Relaxed point defects in BiTeNb5Ta (Pmm2)

Each is one defect in a periodic cell, named by the atoms that it adds and removes. Nearby atoms may have rearranged, and its site needn't be the most stable one. Unless it was free, the lattice is the bulk crystal's, which may come from another functional.

One interstitial H atom (BiHNb5TaTe), relaxed in r2SCAN with the lattice free:
9
Lattice="0 -5.3365 0 -5.3418 0 0 -5.3418 -5.3365 -5.3729" pbc="T T T"
Nb -8.008 -9.305 -5.304
Nb -8.008 -6.691 -5.304
Ta -5.337 -7.998 -4.029
Nb -6.668 -5.33 -2.746
Nb -4.006 -5.33 -2.746
Te -2.666 -2.661 -2.673
Nb -5.337 -2.661 -1.365
H -2.666 -5.33 -1.327
Bi -5.337 -5.33 -0.032
